Relaxed structures from a DFT study of an O vacancy holding one H in amorphous In-Ga oxide (In:Ga = 3:1)

They can include metastable forms and reference structures, such as a clean host or a free molecule. Learned potentials proposed many of the starting structures, and made any amorphous part.

A periodic cell (Ga18HIn54O107, charge +1), relaxed in r2SCAN:
180
Lattice="13.3577 0 0 0 13.3577 0 0 0 13.3577" pbc="T T T"
O 8.758 2.288 0.021
O 1.969 0.133 0.117
In 13.325 4.431 0.133
O 12.05 8.412 0.338
In 1.096 8.981 0.318
O 0.114 10.785 0.274
O 11.751 5.782 0.486
O 8.37 8.803 0.522
O 6.556 5.997 0.589
O 11.827 2.804 0.652
O 2.919 10.032 0.662
O 10.493 10.951 0.866
Ga 11.104 12.737 0.891
In 10.239 4.266 0.955
O 3.775 2.41 1.131
Ga 4.474 9.213 1.276
In 1.649 2.037 1.429
In 1.063 12.167 1.542
In 6.581 11.963 1.606
O 4.687 12.76 1.618
O 6.735 3.237 1.692
O 1.133 7.553 1.746
O 12.635 13.291 1.71
O 1.347 4.402 1.759
O 9.512 6.182 1.844
Ga 9.217 9.809 1.761
In 8.266 1.8 1.933
In 2.708 6.036 1.864
O 10.017 0.348 2.046
O 4.209 7.578 2.078
In 11.501 7.063 2.189
O 5.73 10.104 2.231
Ga 5.041 3.029 2.38
In 11.659 1.75 2.57
O 9.768 3.115 2.629
In 5.892 6.506 2.721
O 7.417 0.182 2.823
O 2.103 0.306 2.823
O 4.496 4.781 2.817
O 8.164 10.932 2.8
O 9.909 8.606 2.988
O 0.248 2.3 3.104
O 0.661 10.694 3.112
O 12.044 5.32 3.417
In 4.071 0.114 3.475
H 7.801 4.518 3.499
In 0.953 8.582 3.503
In 9.372 12.483 3.594
In 8.573 6.964 3.683
O 5.204 1.809 3.77
In 0.558 4.348 3.754
O 1.998 5.966 3.949
O 10.943 11.155 3.901
O 12.365 8.011 3.953
In 6.314 10.445 4.19
O 8.191 4.912 4.297
Ga 12.757 11.352 4.296
Ga 6.777 0.573 4.644
O 10.9 1.783 4.585
O 5.572 12.434 4.553
In 1.292 1.05 4.66
O 13.008 13.088 4.658
O 7.719 2.239 4.838
O 2.162 3.148 4.802
In 9.56 3.357 4.785
In 3.543 4.828 4.826
O 4.371 10.011 4.828
In 10.749 9.247 4.939
O 4.826 6.601 5.025
O 1.912 8.755 5.205
In 12.01 6.238 5.323
O 10.092 7.21 5.348
O 8.26 12.82 5.274
O 3.087 0.084 5.534
In 3.82 8.233 5.754
O 7.526 10.126 5.795
O 12.618 10.265 5.845
O 5.072 4.016 5.975
O 13.139 4.51 5.96
In 11.815 0.694 6.066
Ga 6.551 2.955 6.091
In 3.876 11.507 6.105
O 10.381 4.679 6.294
O 7.577 7.145 6.526
Ga 8.757 11.551 6.528
O 5.969 1.23 6.609
O 0.43 1.492 6.556
In 5.994 5.818 6.648
O 9.976 10.152 6.686
In 1.427 3.34 6.817
In 0.862 9.335 6.891
O 7.512 4.27 7.033
O 13.205 7.249 6.955
O 10.443 12.75 6.963
O 2.526 5.163 7.063
Ga 7.123 8.866 7.074
O 5.284 8.798 7.222
In 9.26 6.18 7.286
O 2.209 10.919 7.255
In 3.867 0.909 7.404
In 11.808 3.893 7.598
Ga 1.5 6.55 7.614
O 2.607 8.03 7.634
O 4.98 12.415 7.622
O 11.262 1.902 7.752
In 11.552 11.064 7.794
O 3.012 2.615 7.966
O 13.19 12.502 8.042
Ga 6.774 0.282 8.078
O 7.87 12.107 8.086
O 8.109 1.61 8.354
O 4.954 6.127 8.405
O 10.233 7.601 8.496
O 0.23 3.251 8.616
Ga 1.483 11.879 8.637
In 9.808 0.516 8.714
O 7.803 9.099 8.729
O 12.972 9.627 8.668
In 13.122 1.131 8.807
In 3.832 4.395 8.773
In 7.601 3.61 9.04
In 12.238 7.42 8.979
In 4.355 8.118 8.955
O 5.526 3.231 9.085
O 2.754 13.179 9.097
O 11.775 5.266 9.215
O 8.806 5.322 9.33
O 0.935 6.506 9.382
O 10.074 11.526 9.404
Ga 8.305 10.713 9.541
In 4.669 11.886 9.65
O 5.9 0.329 9.762
O 3.958 9.965 9.846
O 11.463 0.382 9.984
In 8.917 7.776 10.149
In 0.367 4.565 10.217
O 1.198 11.354 10.404
O 2.528 4.614 10.525
O 6.632 11.068 10.481
Ga 0.012 9.915 10.582
O 0.447 1.268 10.78
O 10.244 2.662 10.759
In 10.316 4.769 10.815
O 4.069 7.302 10.841
In 5.446 2.157 10.862
O 12.492 8.266 10.884
O 8.885 0.083 10.958
Ga 10.817 12.309 10.976
O 7.474 2.889 11.052
O 8.909 9.695 11.052
In 2.049 0.074 11.245
In 2.141 6.762 11.289
O 11.857 10.806 11.442
O 3.536 1.721 11.606
Ga 8.891 1.816 11.625
O 12.317 3.93 11.593
O 10.309 6.787 11.602
O 7.291 7.397 11.592
In 6.998 12.798 11.585
O 1.648 8.89 11.666
O 3.857 12.175 11.695
In 12.025 1.827 11.819
In 3.478 10.049 11.866
O 5.247 4.186 12.054
O 0.352 6.115 12.136
In 7.18 9.575 12.246
Ga 12.046 7.093 12.308
In 3.2 3.739 12.448
In 5.283 6.579 12.36
O 11.117 13.356 12.547
O 6.085 0.974 12.623
O 8.962 4.819 12.715
O 1.323 2.945 12.922
O 5.17 8.981 12.87
In 7.073 3.866 13.063
O 3.226 5.886 13.119
Ga 11.777 10.168 13.156
O 7.353 11.503 13.168
In 4.144 0.483 13.318
In 8.528 6.806 13.322

A periodic cell (Ga18HIn54O107, charge +1), relaxed in HSE06:
180
Lattice="13.3577 0 0 0 13.3577 0 0 0 13.3577" pbc="T T T"
O 8.736 2.28 0.011
O 1.987 0.14 0.119
In 13.343 4.438 0.121
O 12.056 8.423 0.333
In 1.158 9.012 0.328
O 0.134 10.786 0.256
O 11.781 5.793 0.5
O 8.411 8.801 0.495
O 6.578 5.997 0.572
O 11.834 2.831 0.661
O 2.962 10.081 0.705
O 10.511 10.971 0.874
Ga 11.113 12.762 0.888
In 10.267 4.292 0.967
O 3.788 2.396 1.153
Ga 4.488 9.206 1.283
In 1.673 2.051 1.436
In 1.064 12.189 1.525
In 6.575 11.941 1.619
O 4.707 12.774 1.624
O 6.754 3.228 1.686
Ga 9.23 9.809 1.748
O 12.65 13.309 1.694
O 1.342 4.437 1.751
O 9.542 6.195 1.843
O 1.182 7.617 1.779
In 8.295 1.808 1.919
In 2.71 6.053 1.872
O 10.05 0.363 2.073
O 4.242 7.557 2.057
In 11.522 7.068 2.188
O 5.718 10.1 2.273
Ga 5.068 3.024 2.378
In 11.68 1.774 2.566
O 9.773 3.126 2.619
In 5.91 6.49 2.709
O 7.443 0.185 2.776
O 2.113 0.315 2.825
O 4.53 4.772 2.822
O 8.165 10.926 2.767
O 9.905 8.606 2.98
O 0.272 2.317 3.084
O 0.662 10.738 3.107
O 12.078 5.346 3.43
In 4.071 0.116 3.473
H 7.804 4.515 3.511
In 0.935 8.654 3.507
In 9.369 12.45 3.554
In 0.575 4.36 3.748
In 8.592 6.951 3.667
O 5.233 1.788 3.758
O 2.031 5.932 3.941
O 12.367 8.027 3.937
O 10.947 11.153 3.868
In 6.242 10.456 4.225
O 8.218 4.906 4.293
Ga 12.744 11.384 4.28
O 5.579 12.45 4.52
Ga 6.793 0.572 4.574
In 1.294 1.066 4.649
O 10.965 1.874 4.584
O 13.004 13.113 4.649
O 2.155 3.153 4.81
In 9.56 3.361 4.784
In 3.559 4.817 4.813
O 7.731 2.216 4.87
In 10.749 9.25 4.904
O 4.319 10.026 4.888
O 4.805 6.605 5.052
O 1.882 8.721 5.219
O 8.254 12.796 5.219
In 12.007 6.247 5.324
O 10.102 7.219 5.336
O 3.074 0.082 5.53
In 3.795 8.222 5.782
O 7.473 10.095 5.787
O 12.606 10.277 5.81
O 5.089 4.01 5.93
In 11.83 0.74 6.046
O 13.14 4.535 5.974
Ga 6.541 2.927 6.104
In 3.761 11.504 6.132
O 10.376 4.684 6.307
O 0.436 1.502 6.539
Ga 8.679 11.527 6.482
In 5.989 5.799 6.64
O 7.58 7.112 6.569
O 9.952 10.19 6.612
O 5.947 1.229 6.666
In 1.43 3.336 6.821
In 0.807 9.317 6.883
O 10.445 12.793 6.903
O 7.484 4.24 7.049
O 13.198 7.254 6.979
O 2.503 5.149 7.093
Ga 7.106 8.833 7.083
O 5.276 8.753 7.24
In 9.261 6.161 7.314
O 2.117 10.907 7.271
In 3.858 0.896 7.411
In 11.825 3.907 7.588
Ga 1.496 6.547 7.633
O 2.591 8.032 7.647
O 4.883 12.388 7.625
O 11.274 1.925 7.738
In 11.501 11.108 7.722
O 3.03 2.61 7.946
O 7.824 12.104 8.036
Ga 6.778 0.301 8.101
O 13.149 12.524 8.066
O 8.123 1.598 8.4
O 4.927 6.101 8.367
O 10.237 7.566 8.525
In 9.83 0.518 8.64
O 0.233 3.235 8.622
O 12.828 9.646 8.608
O 7.836 9.107 8.706
Ga 1.427 11.875 8.662
In 13.089 1.138 8.826
In 3.827 4.385 8.785
In 12.242 7.4 9.002
In 4.343 8.083 8.965
O 5.522 3.246 9.131
In 7.591 3.601 9.051
O 2.699 13.16 9.127
O 11.792 5.256 9.211
O 8.834 5.262 9.322
O 0.935 6.495 9.396
O 10.035 11.572 9.361
Ga 8.287 10.729 9.514
In 4.653 11.863 9.649
O 5.873 0.317 9.753
O 4.007 9.928 9.877
O 11.408 0.411 9.977
In 0.381 4.564 10.208
In 8.947 7.814 10.165
O 1.131 11.264 10.389
O 2.53 4.588 10.534
Ga 13.145 10.022 10.476
O 6.63 11.08 10.46
O 0.414 1.218 10.796
O 10.259 2.678 10.819
In 10.337 4.77 10.81
O 4.132 7.174 10.806
In 5.455 2.145 10.877
O 12.559 8.308 10.883
O 8.877 0.048 11.023
O 8.896 9.725 11.032
Ga 10.707 12.372 10.982
O 7.481 2.868 11.052
In 2.069 0.116 11.249
In 2.188 6.723 11.325
O 11.734 10.849 11.458
O 3.547 1.721 11.621
Ga 8.897 1.804 11.623
O 12.354 3.923 11.586
O 10.373 6.782 11.566
O 7.343 7.401 11.591
In 6.978 12.775 11.591
O 3.829 12.164 11.677
In 12.026 1.843 11.837
O 1.849 8.754 11.794
In 3.514 10.039 11.89
O 5.27 4.151 12.09
O 0.36 6.111 12.125
In 7.193 9.562 12.243
Ga 12.086 7.108 12.311
In 5.302 6.555 12.368
In 3.22 3.733 12.458
O 11.112 0.042 12.557
O 6.067 0.942 12.603
O 8.987 4.83 12.735
O 1.35 2.951 12.945
O 5.193 8.964 12.879
In 7.104 3.855 13.063
O 3.253 5.85 13.138
Ga 11.793 10.181 13.168
O 7.287 11.475 13.166
In 4.148 0.476 13.329
In 8.533 6.803 13.33

A periodic cell (Ga18HIn54O107, charge +1), relaxed in r2SCAN:
180
Lattice="13.3577 0 0 0 13.3577 0 0 0 13.3577" pbc="T T T"
O 8.637 2.163 0.023
O 1.914 0.125 0.077
In 0.088 4.639 0.2
In 1.142 8.664 0.221
O 11.996 8.466 0.412
O 0.294 10.595 0.38
O 6.725 5.82 0.461
O 11.769 5.861 0.515
O 8.427 8.784 0.495
O 11.87 2.899 0.706
O 3.05 9.583 0.663
Ga 11.05 12.871 0.849
O 10.54 11.047 0.872
In 10.301 4.363 0.998
O 3.707 2.327 1.051
Ga 4.639 8.844 1.323
In 1.576 2.018 1.403
In 0.99 12.19 1.527
O 12.629 0.036 1.602
In 6.513 11.893 1.601
O 4.611 12.681 1.582
O 6.626 3.289 1.682
Ga 9.26 9.831 1.709
O 1.444 4.402 1.783
O 9.505 6.241 1.872
O 1.297 7.558 1.921
In 8.209 1.86 2.002
In 2.852 6.008 1.953
O 10.017 0.439 2.098
In 11.508 7.162 2.224
O 5.718 10.009 2.208
Ga 4.947 2.796 2.345
O 4.616 7.228 2.253
In 6.344 5.523 2.503
O 9.652 3.245 2.607
In 11.615 1.832 2.655
O 8.152 10.904 2.748
O 7.374 0.152 2.754
O 2.04 0.297 2.815
O 4.482 4.527 2.893
O 9.993 8.681 2.965
O 0.229 2.336 3.097
O 0.68 10.879 3.239
O 12.097 5.405 3.392
In 0.963 8.804 3.493
In 9.312 12.466 3.537
In 3.975 13.272 3.473
O 5.119 1.618 3.738
In 0.566 4.357 3.756
In 8.63 7.108 3.779
O 10.917 11.207 3.923
O 2.091 5.848 4.015
H 4.81 6.973 4.021
O 12.417 8.101 3.984
O 7.696 5.208 4.204
In 6.305 10.278 4.159
Ga 12.7 11.488 4.364
O 5.556 12.303 4.512
O 12.797 13.271 4.535
Ga 6.709 0.501 4.57
O 10.797 2.107 4.612
In 1.237 1.023 4.664
O 7.599 2.236 4.683
In 9.258 3.624 4.701
O 2.136 3.04 4.839
O 4.323 9.92 4.801
In 3.522 4.657 4.863
In 10.797 9.315 4.949
O 4.767 6.672 4.972
O 8.242 12.848 5.243
In 12.082 6.301 5.311
O 1.837 8.622 5.265
O 10.177 7.299 5.386
O 3.036 13.332 5.539
O 7.512 10.159 5.804
O 13.143 4.53 5.949
In 3.747 8.253 5.902
O 12.638 10.361 5.88
In 11.642 0.871 6
O 5.094 4.017 5.978
Ga 6.512 2.85 6.06
In 3.957 11.434 6.123
O 10.338 4.786 6.203
In 6.211 5.745 6.438
O 0.336 1.478 6.536
O 7.638 7.203 6.55
Ga 8.77 11.57 6.491
O 5.916 1.157 6.558
O 9.982 10.17 6.697
In 1.393 3.294 6.83
O 7.59 4.125 6.907
In 0.84 9.346 6.925
O 10.449 12.762 6.909
O 13.214 7.263 7.024
O 2.482 5.136 7.104
Ga 7.122 8.909 7.095
O 5.274 8.92 7.238
In 9.371 6.299 7.306
O 2.274 10.858 7.289
In 3.815 0.845 7.396
In 11.734 3.912 7.509
O 5.01 12.369 7.649
Ga 1.492 6.544 7.664
O 2.618 8.005 7.74
O 11.15 1.952 7.763
In 11.565 11.099 7.813
O 3.058 2.619 7.912
O 13.231 12.487 8.02
Ga 6.728 0.226 8.054
O 5.023 6.152 8.125
O 7.922 12.119 8.083
O 8.065 1.562 8.282
O 0.159 3.193 8.556
O 10.275 7.682 8.557
Ga 1.506 11.874 8.615
In 9.733 0.43 8.671
In 3.918 4.43 8.671
O 13.005 9.639 8.714
In 13.015 1.102 8.786
O 7.79 9.1 8.756
In 7.668 3.566 8.967
In 12.265 7.437 9.041
In 4.461 8.075 8.965
O 5.583 3.27 9.072
O 2.786 13.163 9.084
O 11.783 5.26 9.153
O 8.877 5.271 9.266
O 10.109 11.459 9.424
O 0.921 6.472 9.454
Ga 8.336 10.71 9.556
In 4.688 11.836 9.691
O 5.889 0.309 9.755
O 11.414 0.318 9.866
O 4.098 9.878 9.96
In 0.43 4.462 10.108
In 8.936 7.799 10.165
O 1.212 11.423 10.4
O 2.547 4.579 10.501
O 6.675 11.089 10.487
Ga 0.087 9.933 10.625
O 4.143 7.069 10.732
O 0.405 1.311 10.761
In 5.465 2.143 10.821
In 10.38 4.786 10.806
O 8.921 0.051 10.933
O 12.491 8.303 10.934
O 10.466 2.683 10.965
O 7.603 2.797 10.97
Ga 10.864 12.335 10.979
O 8.926 9.695 11.074
In 2.004 0.058 11.208
In 2.189 6.727 11.261
O 11.97 10.901 11.538
O 3.513 1.69 11.551
Ga 9.052 1.765 11.641
O 12.467 4.226 11.647
O 10.33 6.807 11.617
O 7.353 7.327 11.562
O 1.706 8.926 11.552
In 7.031 12.819 11.598
O 3.845 12.116 11.724
In 12.226 2.008 12.032
O 5.291 4.086 12.021
In 3.554 9.983 11.967
In 5.357 6.484 12.315
In 7.207 9.549 12.252
In 3.211 3.681 12.428
Ga 12.037 7.173 12.373
O 11.099 0.144 12.51
O 6.038 0.97 12.596
O 0.55 6.561 12.574
O 9.069 4.756 12.693
O 1.245 2.983 12.913
O 5.29 8.747 12.875
In 7.166 3.742 12.95
O 3.332 5.827 13.146
O 7.318 11.482 13.165
In 4.106 0.416 13.264
In 8.638 6.789 13.266
Ga 11.895 10.244 13.251

A periodic cell (Ga18HIn54O107, charge +1), relaxed in HSE06:
180
Lattice="13.3577 0 0 0 13.3577 0 0 0 13.3577" pbc="T T T"
O 8.771 2.198 0.011
O 1.927 0.118 0.092
In 0.075 4.593 0.177
In 1.113 8.758 0.22
O 6.662 5.874 0.388
O 11.945 8.427 0.405
O 0.19 10.621 0.397
O 11.76 5.797 0.498
O 8.392 8.751 0.475
O 11.9 2.848 0.647
O 2.968 9.795 0.587
In 10.282 4.273 0.901
O 10.489 10.99 0.89
Ga 11.061 12.803 0.861
O 3.739 2.373 1.081
Ga 4.545 9.07 1.233
In 1.625 2.029 1.415
O 6.708 3.144 1.549
In 1.001 12.183 1.524
In 6.524 11.928 1.584
O 4.652 12.76 1.594
O 12.622 13.34 1.641
Ga 9.202 9.758 1.735
O 1.403 4.457 1.784
O 9.538 6.172 1.781
In 8.274 1.818 1.946
In 2.784 6.059 1.899
O 1.28 7.632 1.887
O 4.416 7.418 2.019
O 10.039 0.373 2.103
In 11.491 7.083 2.206
O 5.653 10.099 2.244
Ga 5.061 2.934 2.288
In 6.144 6.212 2.399
O 9.787 3.137 2.547
In 11.66 1.794 2.599
O 7.411 0.151 2.75
O 8.119 10.878 2.744
O 2.071 0.306 2.812
O 4.597 4.69 2.774
O 9.843 8.566 3.004
O 0.261 2.342 3.073
O 0.674 10.854 3.219
O 12.126 5.398 3.431
In 4.031 0.087 3.452
In 0.899 8.792 3.498
In 9.324 12.404 3.514
O 5.179 1.766 3.718
In 8.64 6.818 3.676
In 0.607 4.372 3.772
O 12.357 8.085 3.929
O 10.911 11.13 3.891
O 2.179 5.836 3.987
In 6.256 10.417 4.183
Ga 12.685 11.435 4.346
O 8.169 5.046 4.517
H 5.387 6.967 4.525
O 5.547 12.41 4.503
Ga 6.776 0.534 4.566
In 1.245 1.036 4.636
O 10.928 2.041 4.595
O 12.859 13.199 4.577
In 9.476 3.526 4.668
In 3.645 4.621 4.718
O 7.715 2.188 4.755
O 2.19 3.069 4.802
In 10.729 9.245 4.922
O 4.319 9.989 4.872
O 4.798 6.656 5.228
O 1.808 8.627 5.248
O 8.244 12.762 5.202
In 12.035 6.256 5.346
O 10.156 7.254 5.395
O 3.061 0.061 5.521
O 7.474 10.088 5.776
O 5.136 4.027 5.94
O 13.214 4.54 5.942
In 3.709 8.308 5.901
O 12.61 10.313 5.86
In 11.729 0.823 6.019
Ga 6.595 2.91 6.026
In 3.84 11.52 6.105
O 10.474 4.751 6.288
O 0.385 1.513 6.492
Ga 8.732 11.523 6.479
O 5.968 1.213 6.591
O 7.554 7.127 6.657
O 9.971 10.169 6.656
In 1.456 3.308 6.797
In 6.086 5.713 6.78
In 0.798 9.324 6.917
O 10.458 12.762 6.89
O 13.198 7.241 7.037
O 7.516 4.152 7.067
Ga 7.091 8.864 7.099
O 2.483 5.125 7.216
In 9.301 6.173 7.249
O 5.253 8.814 7.271
O 2.195 10.875 7.251
In 3.876 0.883 7.39
In 11.834 3.88 7.541
O 4.963 12.39 7.611
Ga 1.476 6.533 7.693
O 2.573 8.02 7.723
O 11.232 1.921 7.762
In 11.548 11.094 7.769
O 3.061 2.601 7.924
O 7.891 12.108 8.045
O 13.204 12.514 8.007
Ga 6.769 0.264 8.053
O 8.127 1.547 8.35
O 4.94 6.109 8.424
O 10.227 7.554 8.533
O 0.232 3.171 8.564
Ga 1.476 11.883 8.611
In 9.795 0.423 8.65
O 7.817 9.129 8.72
O 12.947 9.638 8.688
In 13.039 1.1 8.816
In 3.834 4.367 8.805
In 7.645 3.52 9.047
In 12.218 7.405 9.026
In 4.359 8.102 8.993
O 5.548 3.251 9.129
O 2.759 13.165 9.073
O 11.829 5.228 9.179
O 8.883 5.191 9.285
O 10.094 11.491 9.389
O 0.911 6.478 9.479
Ga 8.32 10.73 9.53
O 5.89 0.315 9.726
In 4.677 11.881 9.656
O 11.424 0.327 9.902
O 4.023 9.95 9.883
In 0.422 4.466 10.109
In 8.926 7.82 10.13
O 1.156 11.414 10.38
O 6.659 11.102 10.46
O 2.52 4.586 10.552
Ga 0.027 9.922 10.601
O 0.408 1.287 10.787
In 10.377 4.775 10.775
O 4.049 7.254 10.84
In 5.45 2.115 10.85
O 10.45 2.677 10.944
O 12.461 8.272 10.906
O 8.931 0.025 10.972
O 7.569 2.755 11.02
O 8.909 9.709 11.045
Ga 10.843 12.323 10.979
In 2.015 0.058 11.208
In 2.133 6.731 11.299
O 7.333 7.37 11.518
O 11.903 10.848 11.523
O 3.512 1.696 11.578
Ga 9.048 1.752 11.632
O 12.476 4.166 11.633
O 10.317 6.787 11.6
O 1.641 8.946 11.56
In 7.035 12.799 11.584
O 3.816 12.15 11.682
In 3.495 10.023 11.877
In 12.187 1.961 12.001
O 5.281 4.096 12.012
In 7.201 9.56 12.229
In 5.314 6.51 12.278
Ga 12.025 7.145 12.365
O 11.137 0.077 12.528
In 3.229 3.692 12.465
O 6.034 0.922 12.575
O 0.511 6.539 12.575
O 9.028 4.76 12.653
O 5.248 8.909 12.828
O 1.3 2.988 12.95
In 7.152 3.757 12.953
O 3.299 5.819 13.12
In 8.617 6.774 13.209
Ga 11.82 10.199 13.239
O 7.304 11.479 13.157
In 4.104 0.434 13.272

A periodic cell (Ga18HIn54O107, charge +1), relaxed in r2SCAN:
180
Lattice="13.3577 0 0 0 13.3577 0 0 0 13.3577" pbc="T T T"
O 8.698 1.916 0.019
O 1.949 0.132 0.061
In 0.094 4.665 0.208
In 1.076 8.735 0.2
O 11.905 8.462 0.402
O 0.187 10.626 0.377
O 11.755 5.848 0.518
O 8.36 8.765 0.513
O 2.898 9.856 0.589
O 11.895 2.916 0.709
O 6.502 6.1 0.783
Ga 11.034 12.88 0.821
O 10.469 11.055 0.867
O 3.738 2.46 1.032
In 10.287 4.35 0.985
H 6.522 5.162 1.062
Ga 4.479 9.142 1.244
In 1.614 2.052 1.42
O 12.648 0.05 1.515
O 6.695 3.271 1.504
In 1.016 12.184 1.498
In 6.554 11.967 1.582
O 4.667 12.788 1.566
Ga 9.221 9.789 1.728
O 1.432 4.411 1.792
In 2.777 6.053 1.938
O 9.521 6.212 1.851
O 1.177 7.569 1.861
In 8.23 1.886 2.045
O 10.06 0.414 2.133
In 11.507 7.142 2.23
O 4.216 7.596 2.196
O 5.693 10.119 2.176
Ga 5.034 3.055 2.291
In 11.652 1.815 2.637
O 9.755 3.182 2.588
O 7.418 0.165 2.782
O 2.079 0.328 2.78
O 4.556 4.79 2.832
O 8.142 10.898 2.762
O 9.915 8.617 2.985
O 0.254 2.34 3.102
In 5.871 6.637 3.077
O 0.696 10.865 3.205
In 4.053 0.111 3.439
O 12.096 5.383 3.414
In 0.957 8.783 3.475
In 9.355 12.432 3.539
O 5.162 1.826 3.662
In 8.616 6.916 3.741
In 0.589 4.359 3.793
O 10.943 11.148 3.897
O 2.088 5.873 4.021
O 12.406 8.087 3.97
In 6.312 10.361 4.136
Ga 12.722 11.444 4.352
O 8.057 5.096 4.507
O 5.561 12.382 4.479
O 12.837 13.231 4.506
Ga 6.787 0.504 4.616
In 1.26 1.028 4.633
O 10.906 2.091 4.63
O 7.703 2.201 4.698
In 9.426 3.588 4.71
O 2.195 3.064 4.822
In 3.603 4.702 4.824
O 4.364 9.929 4.778
In 10.778 9.26 4.926
O 4.844 6.549 5.076
O 1.883 8.68 5.218
O 8.269 12.778 5.241
In 12.061 6.264 5.338
O 10.166 7.264 5.382
O 3.07 0.015 5.49
In 3.794 8.178 5.772
O 7.497 10.109 5.789
O 12.656 10.325 5.871
In 11.718 0.817 6.007
Ga 6.594 2.892 6.019
O 5.099 3.951 6.021
O 13.203 4.517 5.961
In 3.912 11.439 6.058
O 10.455 4.776 6.286
O 5.97 1.163 6.499
O 0.389 1.465 6.512
Ga 8.765 11.485 6.478
In 6.132 5.722 6.6
O 7.591 7.162 6.609
O 9.99 10.112 6.678
In 1.451 3.271 6.82
In 0.875 9.318 6.907
O 10.484 12.708 6.864
O 7.574 4.138 7.024
O 13.206 7.241 7.011
Ga 7.08 8.869 7.092
O 2.495 5.11 7.158
O 5.238 8.865 7.213
O 2.259 10.878 7.249
In 3.857 0.851 7.34
In 9.322 6.232 7.255
In 11.811 3.87 7.541
O 5.019 12.366 7.572
Ga 1.486 6.523 7.654
O 2.605 7.986 7.663
O 11.195 1.91 7.758
In 11.578 11.053 7.785
Ga 6.754 0.191 7.982
O 3.075 2.577 7.96
O 13.232 12.481 7.997
O 7.935 12.077 8.058
O 8.093 1.516 8.216
O 5.013 6.12 8.32
In 9.734 0.363 8.597
O 0.216 3.151 8.576
O 10.221 7.588 8.565
Ga 1.51 11.873 8.597
In 3.892 4.397 8.722
O 13.006 9.606 8.7
In 13.008 1.072 8.813
O 7.745 9.041 8.761
In 4.388 8.078 8.945
In 7.703 3.495 9.009
In 12.225 7.415 9.021
O 5.599 3.276 9.1
O 2.804 13.15 9.056
O 11.808 5.221 9.186
O 8.854 5.248 9.359
O 0.915 6.483 9.449
O 10.108 11.338 9.387
Ga 8.335 10.627 9.559
In 4.696 11.832 9.617
O 5.906 0.278 9.689
O 11.384 0.243 9.819
O 4.002 9.919 9.862
In 0.429 4.475 10.102
In 8.851 7.671 10.167
O 1.191 11.415 10.382
O 2.548 4.59 10.532
O 6.667 11.069 10.465
Ga 0.043 9.918 10.608
In 5.415 2.076 10.732
O 0.399 1.249 10.779
In 10.383 4.738 10.823
O 4.084 7.207 10.807
O 7.708 2.55 10.907
O 12.412 8.283 10.92
Ga 10.809 12.284 10.94
O 8.952 13.256 10.883
O 10.553 2.651 11.024
O 8.865 9.577 11.079
In 2.026 0.03 11.19
In 2.148 6.745 11.27
O 3.502 1.724 11.54
O 1.63 8.949 11.527
O 11.923 10.887 11.529
In 7.02 12.823 11.55
Ga 9.262 1.554 11.674
O 12.493 4.247 11.663
O 10.257 6.723 11.671
O 7.257 7.249 11.653
O 3.869 12.168 11.667
In 3.478 10.041 11.867
O 5.366 4.141 12.045
In 12.338 2.03 12.11
In 5.314 6.415 12.299
In 7.153 9.556 12.269
Ga 11.981 7.163 12.372
O 11.024 0.189 12.478
O 6.036 1.024 12.528
In 3.228 3.691 12.454
O 0.518 6.59 12.576
In 7.195 3.358 12.809
O 8.899 4.683 12.783
O 5.186 8.921 12.845
O 1.223 2.969 12.922
O 3.303 5.806 13.139
O 7.318 11.519 13.137
Ga 11.807 10.236 13.244
In 4.111 0.477 13.259
In 8.554 6.745 13.329
